Relaxed structures from a DFT study of interstitial Cl in amorphous In-Ga-Zn oxide (In:Ga:Zn = 4:2:3)

They can include metastable forms and reference structures, such as a clean host or a free molecule. Learned potentials proposed many of the starting structures, and made any amorphous part.

A periodic cell (ClGa16In32O96Zn24, charge -1), relaxed in r2SCAN:
169
Lattice="13.0345 0 0 0 13.0345 0 0 0 13.0345" pbc="T T T"
Zn 8.878 0.079 0.009
In 8.159 4.198 0.342
In 12.45 6.297 0.258
O 0.411 1.136 0.431
O 12.835 4.19 0.443
O 10.762 7.755 0.358
O 5.833 0.223 0.724
O 7.668 8.501 0.789
In 3.252 5.561 0.918
Zn 9.079 7.036 0.943
O 8.207 11.508 0.933
O 6.267 3.319 0.961
Zn 1.718 8.512 1.289
O 4.758 10 1.448
O 8.387 1.355 1.493
In 11.933 12.831 1.518
O 3.206 0.84 1.616
Ga 6.604 1.607 1.61
Zn 11.465 9.125 1.593
O 12.337 10.794 1.7
In 6.19 11.446 1.713
O 13.011 7.705 1.828
Ga 1.469 1.156 1.91
O 11.463 2.113 1.931
O 8.28 5.52 1.972
O 3.013 7.268 2.145
O 2.024 10.156 2.199
Zn 12.716 3.597 2.55
O 3.51 4.255 2.469
Cl 11.07 5.327 2.523
Zn 5.331 3.9 2.589
Zn 7.858 8.914 2.693
Zn 9.208 11.291 2.717
O 9.875 9.361 2.797
In 9.738 1.747 3.01
O 0.562 12.87 2.952
O 1.19 2.498 3.123
Ga 0.675 10.965 3.117
O 10.411 12.737 3.13
O 5.736 1.895 3.235
Zn 3.664 10.374 3.195
Zn 4.167 0.691 3.33
O 7.402 10.713 3.338
O 4.932 11.939 3.435
Ga 7.764 5.643 3.702
In 0.028 6.842 3.732
O 7.477 7.49 3.882
Ga 3.295 7.563 3.919
O 6.208 4.744 4.094
O 0.597 4.911 4.132
O 8.442 2.932 4.218
In 2.515 3.945 4.231
O 12.667 10.081 4.44
O 4.389 8.934 4.472
Zn 1.017 1.155 4.687
O 1.568 7.83 4.742
In 10.742 9.308 4.716
O 2.174 11.012 4.678
Zn 6.148 11.146 4.752
O 3.018 0.899 4.857
O 10.841 1.941 4.854
O 3.41 6.001 4.926
O 11.542 7.399 5.005
In 6.452 2.603 5.093
O 8.732 5.454 5.268
O 9.907 11.116 5.324
In 11.092 12.889 5.264
O 4.22 3.34 5.444
Ga 9.83 3.441 5.382
Ga 7.546 8.006 5.64
O 11.147 4.713 5.68
Zn 3.284 12.175 5.665
In 1.208 9.6 5.817
O 0.004 0.033 5.864
O 1.401 2.894 5.861
In 5.12 5.316 5.927
Ga 10.261 6.396 5.906
O 7.02 9.77 6.028
O 9.339 8.234 6.111
O 6.917 0.87 6.229
In 0.024 4.354 6.282
O 4.968 11.408 6.339
Zn 2.447 6.785 6.549
O 6.121 7.192 6.497
In 4.959 9.157 6.578
In 3.134 2.047 6.793
O 6.487 3.868 6.8
In 8.645 10.848 6.902
O 2.885 8.691 7.019
O 10.212 0.055 7.214
O 9.247 3.237 7.156
Zn 8.06 5.056 7.23
O 1.032 5.8 7.408
O 0.353 10.439 7.525
O 2.857 13.014 7.471
In 8.481 1.217 7.633
In 0.917 12.411 7.635
O 3.912 5.731 7.667
O 9.644 6.184 7.684
In 5.615 12.884 7.697
O 4.831 1.858 8.121
O 12.239 3.923 8.299
O 7.733 12.212 8.253
O 11.719 7.872 8.369
Ga 9.866 7.969 8.355
O 9.309 9.77 8.496
Ga 6.061 3.332 8.613
Ga 10.463 3.634 8.559
O 2.254 2.818 8.665
Zn 2.533 4.758 8.657
O 5.098 9.316 8.743
Ga 11.155 0.366 8.795
O 12.943 0.673 8.888
O 6.98 5.128 8.883
Zn 12.801 9.384 9.005
In 3.006 8.893 9.118
O 7.277 2.024 9.201
Zn 0.387 2.593 9.186
In 12.921 6.346 9.244
O 10.181 1.853 9.256
In 5.161 6.169 9.326
O 1.151 8.076 9.671
O 5.151 12.428 9.677
Zn 3.699 2.069 9.838
O 4.735 4.048 9.837
O 2.333 10.765 9.812
O 10.716 12.065 9.922
O 9.635 4.3 10.002
In 8.781 11.303 10.009
O 9.397 7.586 10.118
O 1.399 5.178 10.165
O 3.665 7.233 10.214
Ga 6.055 9.143 10.299
In 8.302 5.832 10.395
O 6.585 7.32 10.448
Ga 3.488 12.052 10.351
Zn 6.402 0.566 10.637
In 8.749 2.455 10.778
O 2.682 0.656 10.893
O 12.307 9.784 10.853
O 7.296 10.294 10.972
O 8.213 0.32 11.208
O 0.053 2.494 11.152
O 12.103 6.607 11.242
Zn 2.05 7.17 11.248
In 10.862 8.345 11.335
O 5.056 1.753 11.415
Zn 0.825 0.67 11.519
O 7.271 3.84 11.482
Zn 1.126 10.305 11.457
Ga 11.458 11.509 11.555
O 9.955 10.32 11.821
O 0.198 11.955 11.803
In 1.29 4.092 11.919
O 5.157 8.956 11.928
In 5.213 3.811 11.982
O 3.838 11.626 12.154
O 8.194 6.155 12.465
O 2.265 9.082 12.482
O 9.719 2.99 12.591
O 3.175 3.722 12.641
In 6.326 7.334 12.634
Zn 8.242 10.022 12.709
O 10.843 0.011 12.761
In 3.972 0.606 12.782
O 1.57 6.188 12.837
In 11.69 2.424 12.868
Ga 3.912 9.919 12.872
O 5.099 5.747 12.985

A periodic cell (ClGa16In32O96Zn24, charge -1), relaxed in HSE06:
169
Lattice="13.0345 0 0 0 13.0345 0 0 0 13.0345" pbc="T T T"
Zn 8.87 0.079 0.004
In 8.159 4.166 0.342
In 12.482 6.308 0.279
O 0.385 1.138 0.441
O 12.84 4.207 0.43
O 10.778 7.738 0.376
O 5.821 0.23 0.764
O 7.681 8.476 0.761
In 3.266 5.562 0.928
Zn 9.082 7.004 0.918
O 8.178 11.504 0.916
O 6.263 3.321 0.973
Zn 1.739 8.515 1.319
O 4.763 10.01 1.442
O 8.384 1.372 1.495
In 11.919 12.837 1.522
O 3.188 0.86 1.6
Ga 6.604 1.616 1.626
Zn 11.47 9.123 1.606
O 12.323 10.808 1.714
In 6.18 11.45 1.719
O 13.026 7.7 1.85
Ga 1.454 1.165 1.909
O 11.44 2.121 1.915
O 8.336 5.466 1.972
O 3.038 7.267 2.156
O 2.014 10.17 2.209
Zn 12.701 3.59 2.547
O 3.492 4.272 2.487
Cl 11.11 5.334 2.54
Zn 5.306 3.88 2.606
Zn 7.857 8.917 2.665
Zn 9.193 11.305 2.69
O 9.87 9.387 2.787
O 0.552 12.879 2.939
In 9.733 1.761 3.009
O 1.18 2.513 3.116
Ga 0.663 10.977 3.118
O 10.389 12.755 3.137
Zn 3.654 10.382 3.195
Zn 4.159 0.697 3.316
O 5.741 1.896 3.253
O 7.394 10.716 3.325
O 4.921 11.943 3.431
Ga 7.754 5.625 3.678
In 0.029 6.852 3.759
O 7.415 7.466 3.807
Ga 3.299 7.561 3.931
O 6.207 4.728 4.096
O 8.448 2.934 4.23
In 2.5 3.957 4.245
O 0.605 4.936 4.181
O 12.677 10.07 4.435
O 4.373 8.945 4.48
Zn 1.017 1.17 4.687
In 10.743 9.335 4.691
O 2.166 11.027 4.69
Zn 6.125 11.138 4.74
O 3.016 0.911 4.848
O 10.839 1.969 4.836
O 1.573 7.836 4.752
O 3.412 6.009 4.941
O 11.544 7.427 5.005
In 6.465 2.617 5.098
O 8.717 5.473 5.251
In 11.061 12.924 5.27
O 4.204 3.35 5.449
Ga 9.835 3.462 5.389
O 9.933 11.128 5.377
Ga 7.508 7.989 5.559
O 11.127 4.751 5.709
Zn 3.288 12.19 5.667
O 13.009 0.041 5.834
In 1.218 9.607 5.807
O 1.395 2.911 5.867
In 5.11 5.309 5.929
Ga 10.228 6.447 5.876
O 9.295 8.271 5.956
O 6.983 9.749 5.995
O 6.92 0.893 6.238
In 0.006 4.363 6.295
O 6.104 7.186 6.448
O 4.97 11.419 6.351
Zn 2.443 6.777 6.559
In 4.953 9.146 6.576
In 3.128 2.05 6.787
O 6.477 3.874 6.8
In 8.62 10.746 6.875
O 2.892 8.685 7.025
O 10.234 0.133 7.214
O 9.245 3.237 7.158
Zn 8.057 5.064 7.231
O 1.018 5.8 7.431
O 2.812 13.032 7.449
O 0.392 10.446 7.521
In 8.483 1.207 7.623
O 9.583 6.282 7.645
In 0.882 12.433 7.588
O 3.917 5.717 7.68
In 5.641 12.886 7.687
O 4.831 1.846 8.107
O 7.765 12.17 8.207
O 12.233 3.836 8.259
Ga 9.885 7.943 8.45
O 11.731 7.867 8.429
O 9.289 9.714 8.486
Ga 6.063 3.319 8.605
Ga 10.47 3.587 8.56
Zn 2.511 4.746 8.644
O 2.264 2.806 8.662
O 5.114 9.296 8.733
Ga 11.148 0.367 8.811
O 12.934 0.648 8.89
O 6.978 5.121 8.889
Zn 12.818 9.402 9.004
In 3.031 8.888 9.11
O 7.283 2.012 9.184
Zn 0.395 2.57 9.191
O 10.178 1.843 9.291
In 5.152 6.136 9.344
In 12.978 6.397 9.292
O 1.182 8.107 9.698
O 5.158 12.444 9.655
Zn 3.704 2.051 9.832
O 4.757 4.029 9.849
O 2.386 10.736 9.847
O 10.698 12.048 9.913
O 9.622 4.299 9.969
In 8.781 11.278 9.976
O 1.387 5.156 10.162
O 3.678 7.233 10.209
O 9.422 7.549 10.192
Ga 6.063 9.115 10.29
In 8.293 5.809 10.406
O 6.583 7.295 10.449
Ga 3.513 12.048 10.357
Zn 6.399 0.582 10.63
In 8.747 2.451 10.775
O 2.695 0.636 10.909
O 12.309 9.786 10.853
O 7.308 10.274 10.935
O 8.205 0.333 11.208
O 0.073 2.5 11.17
O 12.149 6.634 11.276
Zn 2.1 7.242 11.303
O 5.049 1.747 11.436
In 10.894 8.344 11.37
Zn 1.134 10.312 11.448
Zn 0.832 0.666 11.537
O 7.268 3.801 11.495
Ga 11.449 11.506 11.554
O 9.961 10.3 11.813
O 0.187 11.954 11.793
In 1.3 4.11 11.922
O 5.177 8.945 11.927
In 5.211 3.8 11.993
O 3.886 11.625 12.153
O 8.168 6.113 12.467
O 2.281 9.091 12.5
O 9.735 2.995 12.57
O 3.177 3.746 12.642
In 6.329 7.317 12.627
Zn 8.238 10.02 12.689
In 3.982 0.59 12.792
O 1.596 6.195 12.847
O 10.832 13.008 12.774
In 11.701 2.451 12.867
Ga 3.936 9.918 12.863
O 5.098 5.746 12.981
